Relaxed crystal structures

Ba3Sn2 (P4/mbm), relaxed in r2SCAN+rVV10:
{"group": "P4/mbm", "cell": {"a": 8.993, "c": 5.224}, "sites": [["Ba", "2a", 0, 0, 0], ["Ba", "4h", 0.1676, 0.6676, 0.5], ["Sn", "4g", 0.3846, 0.8846, 0]]}

MgSnAs2 (P-4m2), relaxed in r2SCAN+rVV10:
{"group": "P-4m2", "cell": {"a": 4.22, "c": 6.117}, "sites": [["Mg", "1a", 0, 0, 0], ["Sn", "1c", 0.5, 0.5, 0.5], ["As", "2g", 0, 0.5, 0.2444]]}
